Relaxed structures from a DFT study of Mo(NH)I adsorbed on Mo/N-terminated β-Mo2N(001)

They can include metastable forms and reference structures, such as a clean host or a free molecule. Learned potentials proposed many of the starting structures, and made any amorphous part.

A slab (HIMo73N37), relaxed in rev-vdW-DF2 with the first 72 atoms held:
112
Lattice="12.0037 0 0 -3.0009 9.0027 0 0 0 25" pbc="T T F"
Mo 1.511 1.5 6
Mo 7.512 1.5 6
Mo -1.49 4.501 6
Mo 4.511 4.501 6
Mo 1.51 7.502 6
Mo 7.512 7.502 6
N 0.01 0 6.094
N 6.012 0 6.094
N 3.011 3.001 6.094
N 9.013 3.001 6.094
N 0.01 6.002 6.094
N 6.012 6.002 6.094
Mo 4.511 1.5 6.189
Mo 10.513 1.5 6.189
Mo 1.511 4.501 6.189
Mo 7.512 4.501 6.189
Mo -1.49 7.502 6.189
Mo 4.511 7.502 6.189
Mo 3.011 0 7.997
Mo 9.013 0 7.997
Mo 0.01 3.001 7.997
Mo 6.012 3.001 7.997
Mo 3.011 6.002 7.997
Mo 9.013 6.002 7.997
N 1.511 1.5 8.091
N 7.512 1.5 8.091
N -1.49 4.501 8.091
N 4.511 4.501 8.091
N 1.51 7.502 8.091
N 7.512 7.502 8.091
Mo 0.01 0 8.185
Mo 6.012 0 8.185
Mo 3.011 3.001 8.185
Mo 9.013 3.001 8.185
Mo 0.01 6.002 8.185
Mo 6.012 6.002 8.185
Mo 4.511 1.5 9.993
Mo 10.513 1.5 9.993
Mo 1.511 4.501 9.993
Mo 7.512 4.501 9.993
Mo -1.49 7.502 9.993
Mo 4.511 7.502 9.993
N 3.011 0 10.088
N 9.013 0 10.088
N 0.01 3.001 10.088
N 6.012 3.001 10.088
N 3.011 6.002 10.088
N 9.013 6.002 10.088
Mo 1.511 1.5 10.182
Mo 7.512 1.5 10.182
Mo -1.49 4.501 10.182
Mo 4.511 4.501 10.182
Mo 1.51 7.502 10.182
Mo 7.512 7.502 10.182
Mo 0.01 0 11.99
Mo 6.012 0 11.99
Mo 3.011 3.001 11.99
Mo 9.013 3.001 11.99
Mo 0.01 6.002 11.99
Mo 6.012 6.002 11.99
N 4.511 1.5 12.084
N 10.513 1.5 12.084
N 1.511 4.501 12.084
N 7.512 4.501 12.084
N -1.49 7.502 12.084
N 4.511 7.502 12.084
Mo 3.011 0 12.178
Mo 9.013 0 12.178
Mo 0.01 3.001 12.178
Mo 6.012 3.001 12.178
Mo 3.011 6.002 12.178
Mo 9.013 6.002 12.178
N 3.025 2.983 14.046
N 3.015 8.998 14.05
N -0.004 0.014 14.057
Mo 1.482 1.502 14.131
N 9 3.022 14.05
N 0.025 5.992 14.056
N 6.014 6.004 14.054
Mo 1.52 7.47 14.128
Mo 4.563 1.54 14.249
Mo 7.502 1.509 14.154
Mo -1.474 4.516 14.15
Mo 4.526 4.489 14.153
Mo -1.489 7.504 14.237
Mo 7.52 7.524 14.153
Mo 10.514 1.522 14.255
Mo 1.507 4.484 14.252
Mo 7.471 4.471 14.254
Mo 4.511 7.497 14.258
Mo 6.048 0.005 16.043
Mo 9.007 0.001 15.981
Mo 0.008 2.997 15.982
Mo 3.006 3.04 16.035
Mo 6.001 2.99 15.979
Mo 9.01 2.964 16.041
Mo 3.009 5.995 15.979
Mo 5.973 5.995 16.049
Mo 8.986 5.985 16.038
Mo 3.025 0.004 16.065
Mo -0.105 6.104 16.128
Mo -2.878 8.896 16.131
N 7.502 1.511 16.348
N 1.495 1.552 16.259
N 4.518 4.486 16.347
N 10.516 4.451 16.26
N 1.574 7.467 16.252
N 7.449 7.526 16.259
Mo -1.459 7.531 17.917
N -0.144 8.839 18.094
H 3.348 0.33 18.844
I 8.738 5.736 18.888

A slab (HIMo73N37), relaxed in rev-vdW-DF2 with the first 72 atoms held:
112
Lattice="12.0037 0 0 -3.0009 9.0027 0 0 0 25" pbc="T T F"
Mo 1.511 1.5 6
Mo 7.512 1.5 6
Mo -1.49 4.501 6
Mo 4.511 4.501 6
Mo 1.51 7.502 6
Mo 7.512 7.502 6
N 0.01 0 6.094
N 6.012 0 6.094
N 3.011 3.001 6.094
N 9.013 3.001 6.094
N 0.01 6.002 6.094
N 6.012 6.002 6.094
Mo 4.511 1.5 6.189
Mo 10.513 1.5 6.189
Mo 1.511 4.501 6.189
Mo 7.512 4.501 6.189
Mo -1.49 7.502 6.189
Mo 4.511 7.502 6.189
Mo 3.011 0 7.997
Mo 9.013 0 7.997
Mo 0.01 3.001 7.997
Mo 6.012 3.001 7.997
Mo 3.011 6.002 7.997
Mo 9.013 6.002 7.997
N 1.511 1.5 8.091
N 7.512 1.5 8.091
N -1.49 4.501 8.091
N 4.511 4.501 8.091
N 1.51 7.502 8.091
N 7.512 7.502 8.091
Mo 0.01 0 8.185
Mo 6.012 0 8.185
Mo 3.011 3.001 8.185
Mo 9.013 3.001 8.185
Mo 0.01 6.002 8.185
Mo 6.012 6.002 8.185
Mo 4.511 1.5 9.993
Mo 10.513 1.5 9.993
Mo 1.511 4.501 9.993
Mo 7.512 4.501 9.993
Mo -1.49 7.502 9.993
Mo 4.511 7.502 9.993
N 3.011 0 10.088
N 9.013 0 10.088
N 0.01 3.001 10.088
N 6.012 3.001 10.088
N 3.011 6.002 10.088
N 9.013 6.002 10.088
Mo 1.511 1.5 10.182
Mo 7.512 1.5 10.182
Mo -1.49 4.501 10.182
Mo 4.511 4.501 10.182
Mo 1.51 7.502 10.182
Mo 7.512 7.502 10.182
Mo 0.01 0 11.99
Mo 6.012 0 11.99
Mo 3.011 3.001 11.99
Mo 9.013 3.001 11.99
Mo 0.01 6.002 11.99
Mo 6.012 6.002 11.99
N 4.511 1.5 12.084
N 10.513 1.5 12.084
N 1.511 4.501 12.084
N 7.512 4.501 12.084
N -1.49 7.502 12.084
N 4.511 7.502 12.084
Mo 3.011 0 12.178
Mo 9.013 0 12.178
Mo 0.01 3.001 12.178
Mo 6.012 3.001 12.178
Mo 3.011 6.002 12.178
Mo 9.013 6.002 12.178
N 3.013 2.999 14.027
N 0.009 6.013 14.034
N 6.011 6.002 14.049
N 11.997 0.011 14.059
N 9.015 3.006 14.064
Mo 4.526 4.475 14.053
Mo 1.494 7.506 14.102
N 3.025 8.995 14.05
Mo 1.509 1.538 14.156
Mo 7.527 1.489 14.166
Mo -1.461 4.503 14.162
Mo 1.483 4.456 14.244
Mo 7.495 7.508 14.169
Mo 4.574 7.561 14.233
Mo 4.501 1.481 14.257
Mo 10.48 1.483 14.256
Mo 7.505 4.501 14.266
Mo -1.495 7.529 14.252
Mo 6.026 0.032 16.044
Mo 9.008 0 15.99
Mo 6.009 3.003 15.965
Mo 6.043 6.033 16.05
Mo 8.996 6.009 15.973
Mo -2.997 8.996 16.048
Mo 0.012 8.993 15.98
Mo 8.973 3.005 16.058
Mo 0.098 3.119 16.084
Mo -0.007 5.971 16.092
Mo 2.953 2.987 16.168
N 4.566 4.498 16.166
Mo 2.911 5.879 16.17
N 1.516 7.554 16.211
N 1.479 1.458 16.296
N 10.449 4.497 16.283
N 7.522 1.494 16.357
N 7.511 7.526 16.361
Mo 1.761 4.723 17.99
N 2.885 3.218 18.182
I -0.173 6.428 18.925
H 3.049 2.575 18.964

A slab (HIMo73N37), relaxed in rev-vdW-DF2 with the first 72 atoms held:
112
Lattice="12.0037 0 0 -3.0009 9.0027 0 0 0 25" pbc="T T F"
Mo 1.511 1.5 6
Mo 7.512 1.5 6
Mo -1.49 4.501 6
Mo 4.511 4.501 6
Mo 1.51 7.502 6
Mo 7.512 7.502 6
N 0.01 0 6.094
N 6.012 0 6.094
N 3.011 3.001 6.094
N 9.013 3.001 6.094
N 0.01 6.002 6.094
N 6.012 6.002 6.094
Mo 4.511 1.5 6.189
Mo 10.513 1.5 6.189
Mo 1.511 4.501 6.189
Mo 7.512 4.501 6.189
Mo -1.49 7.502 6.189
Mo 4.511 7.502 6.189
Mo 3.011 0 7.997
Mo 9.013 0 7.997
Mo 0.01 3.001 7.997
Mo 6.012 3.001 7.997
Mo 3.011 6.002 7.997
Mo 9.013 6.002 7.997
N 1.511 1.5 8.091
N 7.512 1.5 8.091
N -1.49 4.501 8.091
N 4.511 4.501 8.091
N 1.51 7.502 8.091
N 7.512 7.502 8.091
Mo 0.01 0 8.185
Mo 6.012 0 8.185
Mo 3.011 3.001 8.185
Mo 9.013 3.001 8.185
Mo 0.01 6.002 8.185
Mo 6.012 6.002 8.185
Mo 4.511 1.5 9.993
Mo 10.513 1.5 9.993
Mo 1.511 4.501 9.993
Mo 7.512 4.501 9.993
Mo -1.49 7.502 9.993
Mo 4.511 7.502 9.993
N 3.011 0 10.088
N 9.013 0 10.088
N 0.01 3.001 10.088
N 6.012 3.001 10.088
N 3.011 6.002 10.088
N 9.013 6.002 10.088
Mo 1.511 1.5 10.182
Mo 7.512 1.5 10.182
Mo -1.49 4.501 10.182
Mo 4.511 4.501 10.182
Mo 1.51 7.502 10.182
Mo 7.512 7.502 10.182
Mo 0.01 0 11.99
Mo 6.012 0 11.99
Mo 3.011 3.001 11.99
Mo 9.013 3.001 11.99
Mo 0.01 6.002 11.99
Mo 6.012 6.002 11.99
N 4.511 1.5 12.084
N 10.513 1.5 12.084
N 1.511 4.501 12.084
N 7.512 4.501 12.084
N -1.49 7.502 12.084
N 4.511 7.502 12.084
Mo 3.011 0 12.178
Mo 9.013 0 12.178
Mo 0.01 3.001 12.178
Mo 6.012 3.001 12.178
Mo 3.011 6.002 12.178
Mo 9.013 6.002 12.178
Mo 4.544 4.475 14.026
N 0.007 6.01 14.035
N 6.022 5.999 14.039
Mo 1.458 7.544 14.02
N 3.033 8.993 14.037
N 0.006 0.004 14.073
N 3.018 2.993 14.053
N 9.017 3.003 14.076
Mo 1.498 1.538 14.177
Mo 4.514 1.49 14.247
Mo 7.539 1.477 14.174
Mo -1.471 4.517 14.193
Mo 1.45 4.46 14.231
Mo 7.489 7.486 14.199
Mo 4.604 7.574 14.229
Mo 10.503 1.484 14.281
Mo 7.515 4.517 14.286
Mo -1.486 7.481 14.271
Mo 3.041 0.007 15.958
Mo 9.039 0.007 16
Mo 6.027 0.05 16.03
Mo 0.041 3.022 16.021
Mo 6.02 2.98 15.954
Mo 2.99 6.013 15.962
Mo 9.028 6.011 16.003
Mo 2.901 2.969 16.096
Mo 8.98 3.004 16.068
N 4.576 4.431 16.1
Mo 5.999 6.033 16.112
N 1.498 7.569 16.144
Mo -2.96 8.973 16.06
Mo 0.07 5.871 16.174
N 10.47 4.475 16.336
N 1.473 1.456 16.363
N 7.544 1.478 16.364
N 7.53 7.508 16.362
Mo 2.509 4.941 17.899
N 0.66 5.406 18.096
H 0.065 5.119 18.886
I 4.975 5.936 18.938

A slab (HIMo73N37), relaxed in rev-vdW-DF2 with the first 72 atoms held:
112
Lattice="12.0037 0 0 -3.0009 9.0027 0 0 0 25" pbc="T T F"
Mo 1.511 1.5 6
Mo 7.512 1.5 6
Mo -1.49 4.501 6
Mo 4.511 4.501 6
Mo 1.51 7.502 6
Mo 7.512 7.502 6
N 0.01 0 6.094
N 6.012 0 6.094
N 3.011 3.001 6.094
N 9.013 3.001 6.094
N 0.01 6.002 6.094
N 6.012 6.002 6.094
Mo 4.511 1.5 6.188
Mo 10.513 1.5 6.188
Mo 1.511 4.501 6.188
Mo 7.512 4.501 6.188
Mo -1.49 7.502 6.188
Mo 4.511 7.502 6.188
Mo 3.011 0 7.997
Mo 9.013 0 7.997
Mo 0.01 3.001 7.997
Mo 6.012 3.001 7.997
Mo 3.011 6.002 7.997
Mo 9.013 6.002 7.997
N 1.511 1.5 8.091
N 7.512 1.5 8.091
N -1.49 4.501 8.091
N 4.511 4.501 8.091
N 1.51 7.502 8.091
N 7.512 7.502 8.091
Mo 0.01 0 8.185
Mo 6.012 0 8.185
Mo 3.011 3.001 8.185
Mo 9.013 3.001 8.185
Mo 0.01 6.002 8.185
Mo 6.012 6.002 8.185
Mo 4.511 1.5 9.993
Mo 10.513 1.5 9.993
Mo 1.511 4.501 9.993
Mo 7.512 4.501 9.993
Mo -1.49 7.502 9.993
Mo 4.511 7.502 9.993
N 3.011 0 10.088
N 9.013 0 10.088
N 0.01 3.001 10.088
N 6.012 3.001 10.088
N 3.011 6.002 10.088
N 9.013 6.002 10.088
Mo 1.511 1.5 10.182
Mo 7.512 1.5 10.182
Mo -1.49 4.501 10.182
Mo 4.511 4.501 10.182
Mo 1.51 7.502 10.182
Mo 7.512 7.502 10.182
Mo 0.01 0 11.99
Mo 6.012 0 11.99
Mo 3.011 3.001 11.99
Mo 9.013 3.001 11.99
Mo 0.01 6.002 11.99
Mo 6.012 6.002 11.99
N 4.511 1.5 12.084
N 10.513 1.5 12.084
N 1.511 4.501 12.084
N 7.512 4.501 12.084
N -1.49 7.502 12.084
N 4.511 7.502 12.084
Mo 3.011 0 12.178
Mo 9.013 0 12.178
Mo 0.01 3.001 12.178
Mo 6.012 3.001 12.178
Mo 3.011 6.002 12.178
Mo 9.013 6.002 12.178
Mo 7.513 1.473 13.873
N 6.005 6.011 14.041
N 5.99 0.011 14.061
N 3.005 3.02 14.071
N 9.001 2.982 14.09
N -0.006 5.984 14.072
Mo 7.57 7.443 14.076
Mo 1.511 7.478 14.141
N -2.978 8.999 14.05
Mo 1.504 1.508 14.172
Mo 4.489 4.544 14.181
Mo 10.501 4.462 14.199
Mo 4.462 7.483 14.246
Mo 4.483 1.474 14.258
Mo 10.534 1.543 14.26
Mo 1.5 4.495 14.281
Mo 7.516 4.538 14.264
Mo -1.499 7.501 14.267
N 7.494 1.526 15.873
Mo -0.011 0.047 16.044
Mo 3.015 0.027 15.987
Mo 9.071 0.017 15.999
Mo 0.018 3.011 16.012
Mo 6.109 3.069 16.048
Mo 9.023 6.021 15.999
Mo 3.04 6.059 16.042
Mo 3.038 2.966 16.061
Mo 9.012 3.097 16.14
Mo -0.021 6.017 16.062
Mo 5.937 6.063 16.071
Mo 2.93 8.959 16.103
N 7.555 7.479 16.248
N 4.486 4.501 16.318
N 1.444 7.503 16.337
N 1.506 1.508 16.355
N -1.449 4.527 16.402
N 7.524 3.055 17.7
Mo 7.664 0.975 17.811
H 7.473 3.727 18.475
I 4.532 7.187 18.463

A slab (HIMo73N37), relaxed in rev-vdW-DF2 with the first 72 atoms held:
112
Lattice="12.0037 0 0 -3.0009 9.0027 0 0 0 25" pbc="T T F"
Mo 1.511 1.5 6
Mo 7.512 1.5 6
Mo -1.49 4.501 6
Mo 4.511 4.501 6
Mo 1.51 7.502 6
Mo 7.512 7.502 6
N 0.01 0 6.094
N 6.012 0 6.094
N 3.011 3.001 6.094
N 9.013 3.001 6.094
N 0.01 6.002 6.094
N 6.012 6.002 6.094
Mo 4.511 1.5 6.189
Mo 10.513 1.5 6.189
Mo 1.511 4.501 6.189
Mo 7.512 4.501 6.189
Mo -1.49 7.502 6.189
Mo 4.511 7.502 6.189
Mo 3.011 0 7.997
Mo 9.013 0 7.997
Mo 0.01 3.001 7.997
Mo 6.012 3.001 7.997
Mo 3.011 6.002 7.997
Mo 9.013 6.002 7.997
N 1.511 1.5 8.091
N 7.512 1.5 8.091
N -1.49 4.501 8.091
N 4.511 4.501 8.091
N 1.51 7.502 8.091
N 7.512 7.502 8.091
Mo 0.01 0 8.185
Mo 6.012 0 8.185
Mo 3.011 3.001 8.185
Mo 9.013 3.001 8.185
Mo 0.01 6.002 8.185
Mo 6.012 6.002 8.185
Mo 4.511 1.5 9.993
Mo 10.513 1.5 9.993
Mo 1.511 4.501 9.993
Mo 7.512 4.501 9.993
Mo -1.49 7.502 9.993
Mo 4.511 7.502 9.993
N 3.011 0 10.088
N 9.013 0 10.088
N 0.01 3.001 10.088
N 6.012 3.001 10.088
N 3.011 6.002 10.088
N 9.013 6.002 10.088
Mo 1.511 1.5 10.182
Mo 7.512 1.5 10.182
Mo -1.49 4.501 10.182
Mo 4.511 4.501 10.182
Mo 1.51 7.502 10.182
Mo 7.512 7.502 10.182
Mo 0.01 0 11.99
Mo 6.012 0 11.99
Mo 3.011 3.001 11.99
Mo 9.013 3.001 11.99
Mo 0.01 6.002 11.99
Mo 6.012 6.002 11.99
N 4.511 1.5 12.084
N 10.513 1.5 12.084
N 1.511 4.501 12.084
N 7.512 4.501 12.084
N -1.49 7.502 12.084
N 4.511 7.502 12.084
Mo 3.011 0 12.178
Mo 9.013 0 12.178
Mo 0.01 3.001 12.178
Mo 6.012 3.001 12.178
Mo 3.011 6.002 12.178
Mo 9.013 6.002 12.178
N 6.012 0.022 14.049
N 3.005 3.003 14.042
Mo 4.433 4.576 14.045
N 0.01 6.009 14.049
N 6.008 6.013 14.04
N 9.012 2.978 14.063
Mo -1.498 4.499 14.112
N -2.973 8.983 14.064
Mo 4.453 1.446 14.245
Mo 1.54 1.464 14.162
Mo 7.509 1.509 14.181
Mo 10.512 1.479 14.246
Mo 7.555 4.534 14.237
Mo 7.566 7.45 14.17
Mo 1.528 7.534 14.168
Mo 1.507 4.516 14.254
Mo -1.45 7.523 14.256
Mo 4.497 7.513 14.275
Mo 0.018 2.939 15.957
Mo 2.948 3.009 16.035
Mo 5.913 3.095 16.006
Mo 0.039 6 16.043
Mo 2.992 6.002 15.982
Mo 5.992 6.019 16.029
Mo 6.1 8.948 15.997
Mo 0.007 8.988 15.999
Mo 5.98 -0.001 16.124
Mo 9.042 3.095 16.137
Mo 8.929 5.837 16.101
Mo 8.989 9.001 16.055
N -1.339 4.478 16.243
N 4.436 4.543 16.246
N 1.526 1.458 16.349
N 1.494 7.497 16.323
N 7.691 1.328 16.366
N 7.556 7.426 16.358
N 8.376 4.348 17.713
Mo 7.143 2.668 17.843
H 9.061 4.445 18.482
I 5.877 0.433 19.015
